Relaxed structures: P63/mmc Ho(10-10) on P4/mmm FePt(100)

1 cell of Ho(10-10) on 2 of FePt(100), with [1-210] along [001]; the film is strained by +3.2% and −1.6% in the plane and −0.6% along its normal. The learned potential PET-MAD placed the film on the substrate, for up to three pairs of terminations. DFT then relaxed up to 6 Å on each side of the interface, with the rest of the substrate held and the rest of the film rigid, and the same atoms of each slab alone.

The interface (Fe10Ho8Pt10), relaxed in r2SCAN+rVV10:
28
Lattice="0 3.7091 0 -5.4544 0 0 0 0 38.4" pbc="T T F"
Fe -2.727 0 7.014
Fe 0 0 7.014
Pt -4.091 1.855 8.378
Pt -1.364 1.855 8.378
Fe -2.727 0 9.741
Fe 0 0 9.741
Pt -4.091 1.855 11.105
Pt -1.364 1.855 11.105
Fe -2.727 0 12.468
Fe 0 0 12.468
Pt -4.091 1.855 13.832
Pt -1.364 1.855 13.832
Fe -2.727 0 15.215
Fe 0.001 0 15.174
Pt -4.097 1.855 16.547
Pt -1.357 1.855 16.547
Fe -2.726 0 17.829
Fe 0 0 17.89
Pt -4.116 1.855 19.34
Pt -1.337 1.855 19.34
Ho -2.726 0 20.91
Ho -5.452 1.855 21.868
Ho -2.722 1.853 24.069
Ho -5.448 3.709 24.938
Ho -2.719 3.706 27.091
Ho -5.447 1.855 28.125
Ho -2.72 1.846 30.126
Ho -5.449 3.704 31.201

The strained slab of P63/mmc Ho(10-10) alone (Ho8), relaxed in r2SCAN+rVV10:
8
Lattice="0 3.7091 0 -5.4544 0 0 0 0 24" pbc="T T F"
Ho -2.71 3.706 6.961
Ho -5.437 1.851 8.044
Ho -2.709 1.851 9.939
Ho -5.436 3.706 10.99
Ho -2.708 3.705 13.096
Ho -5.436 1.853 14.131
Ho -2.71 1.844 16.131
Ho -5.438 3.703 17.206

The interface (Fe10Ho8Pt10), relaxed in r2SCAN+rVV10:
28
Lattice="0 3.7091 0 -5.4544 0 0 0 0 38.4" pbc="T T F"
Pt -4.091 1.855 6.97
Pt -1.364 1.855 6.97
Fe -2.727 0 8.334
Fe 0 0 8.334
Pt -4.091 1.855 9.697
Pt -1.364 1.855 9.697
Fe -2.727 0 11.061
Fe 0 0 11.061
Pt -4.091 1.855 12.425
Pt -1.364 1.855 12.425
Fe -2.727 0 13.788
Fe 0 0 13.788
Pt -4.091 1.855 15.141
Pt -1.364 1.855 15.123
Fe -2.713 0 16.458
Fe -0.014 0 16.457
Pt -4.09 1.854 17.89
Pt -1.364 1.854 17.887
Fe -5.382 0 19.025
Fe -2.798 0 19.035
Ho -1.35 1.852 20.871
Ho -4.076 3.707 21.782
Ho -1.343 3.705 23.888
Ho -4.07 1.852 24.783
Ho -1.341 1.848 26.915
Ho -4.07 3.706 27.949
Ho -1.343 3.697 29.95
Ho -4.071 1.846 31.025
